Relaxed structures: amorphous Si64Ge31P5 oxide

A learned potential made each cell by melting and quenching, and DFT then relaxed it at 0 K.

A cell of the glass, with its volume free (Ge10O67P2Si21), relaxed in r2SCAN+rVV10:
100
Lattice="11.4224 0 0 0 11.4224 0 0 0 11.4224" pbc="T T T"
O 0.629 4.423 0.235
Si 9.791 7.382 0.254
O 2.696 0.196 0.442
Si 1.241 2.936 0.465
O 2.838 3.057 0.509
Si 0.977 5.98 0.551
O 8.496 6.477 0.596
O 10.02 1.146 0.745
O 9.496 8.927 0.677
Ge 4.533 2.855 0.835
Si 8.056 9.7 0.832
O 2.05 9.186 0.945
O 11.072 6.779 1.036
O 4.229 7.855 0.952
O 6.935 8.538 0.991
O 4.884 1.192 1.312
O 6.12 5.944 1.493
Si 7.286 7.045 1.504
O 2.104 5.968 1.695
P 3.373 8.762 1.693
Si 3.635 0.251 1.75
O 0.755 2.271 1.882
O 4.048 10.124 2.115
O 7.985 10.711 2.063
Ge 10.511 1.908 2.266
O 5.071 3.673 2.26
Si 5.51 5.139 2.755
O 10.007 3.446 2.943
O 2.845 0.844 3.017
O 7.871 7.173 3.021
O 2.819 8.126 3.039
Si 2.755 6.468 3.075
O 4.228 5.904 3.348
O 10.01 0.738 3.473
Ge 8.43 11.365 3.571
O 7.125 1.075 3.935
O 6.626 5.073 3.943
O 2.178 3.148 4.198
O 1.849 5.899 4.277
Si 7.828 6.136 4.256
Si 2.831 1.68 4.401
Si 10.037 3.981 4.494
O 9.218 5.362 4.48
O 8.665 9.988 4.626
O 4.386 1.995 4.779
O 5.083 10.746 4.907
Ge 5.765 0.963 5.012
Si 1.67 4.46 5.011
O 0.072 4.275 5.15
O 9.343 2.872 5.438
O 2.025 0.776 5.498
O 7.55 7.035 5.558
O 11.286 10.49 5.855
Ge 9.557 10.298 6.101
O 5.28 8.331 6.206
Ge 4.488 9.912 6.313
O 2.582 4.518 6.354
Si 0.81 0.276 6.483
O 8.984 0.479 6.492
O 6.285 1.402 6.609
O 2.816 9.529 6.555
O 11.325 1.605 6.727
Si 9.73 1.911 6.678
O 4.75 6.061 7.071
Ge 8.115 7.52 7.099
O 9.014 9.026 7.194
P 5.152 7.504 7.542
Si 3.517 5.049 7.552
O 9.088 6.25 7.739
O 4.954 10.817 7.732
O 1.301 11.126 7.924
Si 5.983 0.613 7.994
O 9.248 2.654 8.009
O 6.622 7.462 8.087
Ge 2.147 9.582 8.211
O 4.189 3.827 8.342
O 1.17 8.135 8.349
O 7.385 0.064 8.55
O 4.208 8.127 8.486
O 0.07 5.754 8.643
O 2.633 5.88 8.564
O 6.761 3.923 8.725
O 5.333 1.628 9.066
Si 9.955 5.98 9.073
Si 1.346 6.68 9.051
Si 5.377 3.235 9.254
Ge 8.335 3.395 9.272
O 9.995 0.434 9.671
O 9.329 4.692 9.847
O 2.652 9.911 9.856
Ge 8.27 0.473 9.979
O 9.965 7.268 10.065
O 7.964 2.147 10.464
O 0.631 1.981 10.701
O 1.482 6.762 10.657
O 5.269 3.525 10.845
Si 11.008 0.747 10.9
O 7.725 10.601 10.97
O 0.38 10.771 11.107
Si 1.927 10.357 11.211

A cell of the glass, with its volume free (Ge10O67P2Si21), relaxed in r2SCAN+rVV10:
100
Lattice="11.2054 0 0 0 11.2054 0 0 0 11.2054" pbc="T T T"
O 2.669 4.957 0.012
O 0.694 1.156 0.072
O 6.148 5.304 0.279
Si 9.912 5.237 0.542
O 2.111 7.438 0.482
O 8.565 4.355 0.616
Ge 5.866 6.972 0.559
Si 6.987 4.003 0.714
O 8.476 10.028 0.742
Ge 2.57 9.06 0.785
O 5.343 0.575 0.887
O 1.007 9.886 0.875
Si 8.994 0.322 1.107
Si 0.691 0.166 1.414
Ge 2.949 6.033 1.433
O 7.216 7.683 1.418
O 4.412 7.13 1.459
O 7.699 0.941 1.861
Si 7.722 9.12 1.863
O 10.355 0.249 1.979
O 10.259 5.825 1.989
P 6.261 0.39 2.118
O 6.577 3.302 2.067
O 3.448 9.727 2.179
O 6.422 10.061 2.33
O 3.726 4.673 2.377
O 1.75 0.511 2.595
O 1.813 6.323 2.806
O 8.741 8.987 3.07
O 5.796 1.114 3.331
Ge 0.179 6.173 3.27
Si 2.644 10.539 3.332
Ge 6.342 2.987 3.776
Si 3.494 4.177 3.891
O 10.824 7.662 4.002
O 1.665 9.457 4.04
O 2.038 3.401 4.11
O 8.456 6.578 4.129
Si 9.251 7.965 4.203
O 4.649 3.101 4.32
O 6.651 4.686 4.255
O 10.661 2.401 4.388
O 7.894 2.284 4.512
O 11.151 4.966 4.506
O 3.643 11.124 4.461
Si 0.59 3.517 4.826
O 3.519 5.47 4.905
Si 9.314 1.731 5.012
O 9.444 0.107 5.081
Si 7.422 5.78 5.074
O 9.014 8.748 5.595
O 5.175 9.236 5.557
O 6.502 6.923 5.735
Ge 1.569 8.966 5.71
O 1.76 7.243 5.945
Si 4.135 10.454 5.859
Si 9.778 10.082 6.097
O 8.274 5.031 6.25
Si 3.03 6.235 6.232
O 0.135 9.741 6.283
O 0.77 3.403 6.448
Si 5.54 7.951 6.493
O 9.519 2.056 6.636
O 2.828 9.818 6.6
O 4.843 0.311 6.863
O 4.205 7.133 6.886
O 2.965 2.351 7.21
O 2.637 5.079 7.296
Si 1.987 3.615 7.505
O 9.28 10.393 7.608
Si 8.635 5.179 7.785
O 6.271 8.542 7.8
Ge 4.343 1.598 7.918
O 5.574 2.853 7.926
P 9.501 2.478 8.065
O 9.419 6.506 8.127
O 9.736 3.985 8.173
O 8.144 2.113 8.659
O 7.357 4.857 8.732
O 10.632 1.826 8.865
O 10.729 8.435 9
Si 9.623 9.609 8.994
Ge 6.785 3.239 9.078
O 1.566 3.507 9.063
O 0.693 6.115 9.222
Si 10.485 6.881 9.313
Si 6.629 8.901 9.32
O 8.237 8.949 9.495
O 4.105 1.136 9.595
O 6.133 10.402 9.744
O 10.381 10.681 9.924
Ge 1.277 4.782 10.219
O 5.895 7.796 10.234
Si 10.626 1.007 10.291
Ge 4.732 11.03 10.558
O 6.581 2.914 10.744
O 9.751 6.494 10.712
O 3.528 9.802 10.69
O 9.269 1.373 11.111
O 11.093 4.264 11.181

A cell of the glass, with its volume free (Ge10O67P2Si21), relaxed in r2SCAN+rVV10:
100
Lattice="11.5411 0 0 0 11.5411 0 0 0 11.5411" pbc="T T T"
O 6.547 4.136 0.24
O 3.686 4.613 0.23
Ge 2.888 0.32 0.407
O 9.105 0.819 0.356
O 8.486 5.876 0.393
O 11.17 7.079 0.403
O 1.734 10.552 0.539
O 8.688 8.531 0.647
O 6.316 9.592 0.67
Si 6.089 11.216 0.728
O 4.529 11.498 0.92
O 1.681 5.679 1.325
O 2.599 1.64 1.511
O 6.421 7.189 1.506
Si 7.289 8.543 1.469
Si 3.112 5.077 1.69
Si 0.566 6.768 1.68
Si 6.429 3.63 1.79
Ge 8.365 1.249 1.899
O 5.198 2.585 1.903
O 6.955 0.199 2.007
O 7.824 2.883 2.126
Ge 1.292 9.889 2.108
O 1.245 8.155 2.182
O 4.045 6.225 2.323
Si 3.713 2.276 2.509
O 11.254 10.494 2.565
O 3.112 3.797 2.716
Si 5.606 6.405 2.672
O 6.247 4.907 2.778
O 11.234 6.013 2.827
O 7.682 8.973 2.974
O 9.562 1.118 3.136
O 2.578 10.456 3.111
O 3.902 1.174 3.716
Ge 10.365 11.291 3.837
O 5.771 7.288 4.017
O 10.415 8.098 4.025
Si 3.555 11.176 4.173
Si 10.979 6.586 4.304
Ge 8.811 8.746 4.276
O 4.855 10.167 4.363
O 9.131 10.391 4.707
O 3.364 7.84 5.004
Ge 4.971 8.504 4.977
O 11.387 0.273 5.125
O 9.831 5.728 5.085
O 0.824 6.628 5.13
O 8.16 7.7 5.501
O 2.759 11.27 5.572
Ge 2.006 7.535 6.015
Si 8.976 6.501 6.238
O 1.337 9.097 6.427
O 5.786 8.466 6.515
Si 11.17 0.551 6.707
O 11.193 2.17 6.85
Si 2.061 10.506 6.808
O 7.855 5.658 7.046
O 10.11 7.034 7.245
O 2.492 6.581 7.402
O 9.834 11.452 7.376
O 0.925 11.456 7.451
O 6.515 3.623 7.741
O 8.103 9.384 7.657
O 0.592 4.747 7.802
Si 6.494 9.197 7.773
O 3.246 10.217 7.861
O 5.875 10.693 7.861
Ge 0.493 3.04 8.092
P 7.597 4.519 8.091
O 2.111 2.464 8.222
O 9.044 3.855 8.213
Si 9.341 10.222 8.315
O 4.315 1.065 8.54
Si 1.511 5.896 8.499
O 10.625 9.25 8.504
Si 10.606 7.646 8.646
Si 4.47 11.012 8.579
O 0.516 7.057 9.032
O 6.111 8.369 9.148
Si 3.234 2.003 9.27
O 8.57 1.584 9.409
O 11.063 2.721 9.517
Si 9.462 2.915 9.5
O 7.466 5.241 9.49
O 2.325 5.2 9.739
O 4.805 5.736 9.735
O 3.995 3.334 9.795
O 9.502 7.244 9.752
O 8.862 10.652 9.807
O 4.463 10.348 10.071
P 3.792 4.823 10.23
Ge 4.835 8.621 10.336
O 2.571 1.086 10.424
Si 8.31 0.447 10.52
O 6.733 0.324 10.915
O 9.016 3.652 10.856
Si 7.825 4.738 11.01
O 3.853 7.842 11.382
Ge 9.514 7.185 11.475

A cell of the glass, with its volume free (Ge10O67P2Si21), relaxed in r2SCAN+rVV10:
100
Lattice="11.6297 0 0 0 11.6297 0 0 0 11.6297" pbc="T T T"
O 8.942 1.982 0.122
O 4.613 3.727 0.229
O 2.199 4.57 0.353
O 8.128 9.219 0.393
O 1.849 11.374 0.452
Si 6.776 10.116 0.597
O 7.161 0.049 0.656
O 7.041 4.531 0.802
O 0.154 6.364 0.775
Si 9.986 2.77 1.026
O 1.286 8.879 1.088
Si 1.96 10.245 1.615
Si 0.281 7.727 1.653
O 4.41 7.757 1.786
O 10.457 8.413 1.769
O 3.6 10.17 1.755
O 10.816 1.713 1.888
O 9.363 3.982 1.862
O 6 9.766 2.003
Si 7.917 4.68 2.139
P 4.606 9.114 2.296
O 8.206 6.2 2.595
O 9.906 10.91 2.561
Si 9.823 9.337 2.948
Si 10.161 0.805 3.079
O 0.829 7.202 3.053
O 1.376 10.517 3.117
O 8.338 8.766 3.245
O 7.19 3.822 3.307
O 8.656 1.351 3.378
Si 7.832 7.297 3.733
O 4.427 9.164 3.87
O 6.238 7.164 3.953
O 11.313 0.914 4.227
O 3.309 6.402 4.155
Ge 8.203 2.8 4.294
O 10.735 9.145 4.282
Ge 1.662 6.885 4.521
Ge 4.633 7.507 4.519
Ge 0.716 9.751 4.59
O 9.754 3.415 4.864
O 8.604 7.059 5.159
O 0.661 5.679 5.272
O 1.725 8.484 5.265
Si 11.402 0.666 5.833
O 7.617 2.608 5.93
O 0.467 10.826 5.935
O 9.908 1.018 6.33
O 4.57 7.459 6.269
O 6.702 5.99 6.449
Ge 9.341 2.784 6.571
Si 7.862 7.132 6.597
Ge 0.259 5.077 6.856
O 7.298 8.655 6.868
O 0.684 1.484 6.964
Si 5.275 6.271 7.134
O 10.546 4.035 7.192
O 4.399 4.91 7.298
O 1.753 4.354 7.436
O 8.064 11.161 7.526
O 11.483 6.47 7.906
O 8.704 6.643 7.883
Si 7.256 9.836 8.01
O 8.834 2.24 8.228
Si 3.047 4.905 8.218
Si 8.858 0.628 8.462
O 2.877 6.499 8.532
O 5.731 10.235 8.495
Ge 0.217 1.156 8.625
O 5.693 6.908 8.582
O 10.421 0.196 8.857
Ge 10.062 6.372 8.899
O 11.584 2.793 9.345
O 8.114 9.265 9.252
O 1.482 0.431 9.534
O 3.253 4.048 9.583
O 3.614 9.046 9.607
O 9.849 4.716 9.707
Si 4.764 10.175 9.809
O 8.035 0.408 9.869
O 6.237 4.676 9.985
Si 6.043 6.28 10.039
Ge 3.399 7.375 9.952
O 0.569 5.064 10.131
P 11.114 3.967 10.16
O 10.002 7.505 10.251
O 3.926 11.507 10.254
Ge 8.433 8.252 10.594
O 7.357 6.9 10.706
Si 2.509 0.502 10.789
O 4.692 6.634 10.863
O 6.516 2.259 11.005
O 2.027 7.112 10.957
O 5.735 9.767 11.044
Si 3.192 3.58 11.143
Si 7.666 1.162 11.22
O 2.691 2.052 11.212
Si 6.131 3.777 11.335
Si 1.299 5.788 11.446
O 11.023 3.505 11.611

A cell of the glass, with its volume free (Ge10O67P2Si21), relaxed in r2SCAN+rVV10:
100
Lattice="11.6461 0 0 0 11.6461 0 0 0 11.6461" pbc="T T T"
P 1.437 4.14 0.051
Si 1.512 8.568 0.105
O 5.104 4.64 0.179
O 3.061 8.075 0.296
Si 5.817 6.074 0.404
O 5.63 1.334 0.655
O 7.377 5.866 0.706
O 0.581 3.219 0.774
O 1.974 5.355 0.907
O 8.889 3.482 1.136
O 9.865 7.305 1.388
Si 10.456 11.441 1.431
O 0.851 8.532 1.577
O 5.19 6.761 1.714
O 9.297 10.331 1.693
Ge 8.34 6.596 1.927
Ge 3.782 7.754 1.859
O 10.017 1.226 1.983
Si 5.977 1.21 2.236
O 0.173 10.949 2.209
Si 8.941 2.367 2.32
Ge 9.508 8.77 2.408
O 7.475 1.723 2.498
Si 2.259 5.299 2.525
O 4.4 9.241 2.462
O 3.47 4.256 2.748
O 7.884 8.151 2.716
O 5.92 11.331 2.766
O 2.72 6.813 2.894
Si 0.551 9.484 2.863
O 4.849 2.027 3.076
O 0.867 4.822 3.198
O 8.396 5.526 3.278
O 6.143 4.183 3.366
Si 4.667 3.552 3.572
O 10.831 8.916 3.558
Si 5.193 10.151 3.553
O 9.414 3.013 3.697
O 1.783 9.383 3.901
Si 7.134 5.14 4.217
O 6.237 9.303 4.497
O 6.156 6.373 4.566
O 3.997 10.642 4.553
Ge 0.636 4.253 4.823
Si 2.987 9.438 5
O 4.273 3.719 5.132
O 1.081 2.577 5.195
Si 9.345 3.58 5.193
O 3.923 8.08 5.231
Ge 5.689 7.855 5.315
O 7.922 4.367 5.426
O 10.658 4.558 5.377
O 1.951 5.134 5.593
O 9.484 2.286 6.184
Si 3.273 4.39 6.203
O 2.334 9.783 6.422
Si 1.538 2.222 6.739
O 2.042 0.705 6.823
O 6.403 7.49 6.899
O 4.037 5.563 7.011
O 8.813 8.402 7.038
O 2.768 3.198 7.182
Si 2.551 10.965 7.481
O 0.313 2.616 7.719
P 7.738 7.716 7.727
Ge 10.215 2.468 7.755
O 4.108 11.039 7.999
O 9.566 4.056 8.121
O 8.138 6.29 8.315
Ge 3.333 6.334 8.404
O 1.595 6.478 8.463
O 4.122 7.877 8.557
O 10.024 1.02 8.742
O 1.643 10.619 8.768
Si 9.337 5.385 9.004
O 7.115 8.468 8.968
O 10.689 6.271 9.153
Si 4.635 11.183 9.542
O 5.96 0.455 9.63
Ge 5.475 8.253 9.606
O 3.751 5.309 9.722
Si 0.555 6.332 9.711
O 4.986 2.911 9.928
Si 1.831 11.287 10.237
O 0.933 0.984 10.298
Ge 10.843 1.138 10.315
O 5.039 9.78 10.25
O 3.379 0.12 10.403
O 0.827 4.887 10.463
O 8.853 4.865 10.465
O 7.718 2.442 10.642
Si 4.149 4.077 10.64
Ge 6.11 1.814 10.696
O 10.317 2.749 10.685
O 0.762 7.572 10.726
O 5.663 7.013 10.768
O 2.749 3.444 11.191
Si 8.92 3.405 11.168
O 1.463 10.109 11.272
O 10.447 11.529 11.449
